Relaxed crystal structures

Zn(OH)2 (Cm), relaxed in r2SCAN+rVV10:
{"group": "Cm", "cell": {"a": 5.353, "b": 3.321, "c": 5.209, "beta": 107.19}, "sites": [["Zn", "2a", 0, 0, 0], ["O", "2a", 0.2997, 0, 0.856], ["O", "2a", 0.0349, 0, 0.372], ["H", "2a", 0.2095, 0, 0.6495], ["H", "2a", 0.862, 0, 0.3956]]}

Zn(OH)2 (Pmn21), relaxed in r2SCAN+rVV10:
{"group": "Pmn2_1", "cell": {"a": 3.006, "b": 5.082, "c": 5.557}, "sites": [["Zn", "2a", 0, 0.846, 0], ["O", "2a", 0, 0.4325, 0.4895], ["O", "2a", 0, 0.9335, 0.646], ["H", "2a", 0, 0.4771, 0.32], ["H", "2a", 0, 0.7512, 0.5805]]}

Zn(OH)2 (Cmc21), relaxed in r2SCAN+rVV10:
{"group": "Cmc2_1", "cell": {"a": 3.007, "b": 12.592, "c": 4.567}, "sites": [["Zn", "4a", 0, 0.3371, 0.04], ["O", "4a", 0, 0.0808, 0.7398], ["O", "4a", 0, 0.1961, 0.2387], ["H", "4a", 0, 0.0113, 0.649], ["H", "4a", 0, 0.146, 0.0741]]}

Zn(OH)2 (Pmn21), relaxed in r2SCAN:
{"group": "Pmn2_1", "cell": {"a": 3.016, "b": 5.12, "c": 5.612}, "sites": [["Zn", "2a", 0, 0.8479, 0], ["O", "2a", 0, 0.4274, 0.4933], ["O", "2a", 0, 0.9324, 0.6471], ["H", "2a", 0, 0.4766, 0.3268], ["H", "2a", 0, 0.7514, 0.5844]]}

CuZn(OH)4 (Pm), relaxed in r2SCAN+rVV10:
{"group": "Pm", "cell": {"a": 5.068, "b": 2.957, "c": 5.585, "beta": 89.28}, "sites": [["Zn", "1a", 0.846, 0, 0], ["Cu", "1b", 0.1627, 0.5, 0.522], ["O", "1a", 0.4211, 0, 0.4766], ["O", "1a", 0.9362, 0, 0.6372], ["O", "1b", 0.5641, 0.5, 0.9864], ["O", "1b", 0.0584, 0.5, 0.1414], ["H", "1a", 0.452, 0, 0.3044], ["H", "1a", 0.7593, 0, 0.5646], ["H", "1b", 0.5085, 0.5, 0.8213], ["H", "1b", 0.2422, 0.5, 0.0806]]}
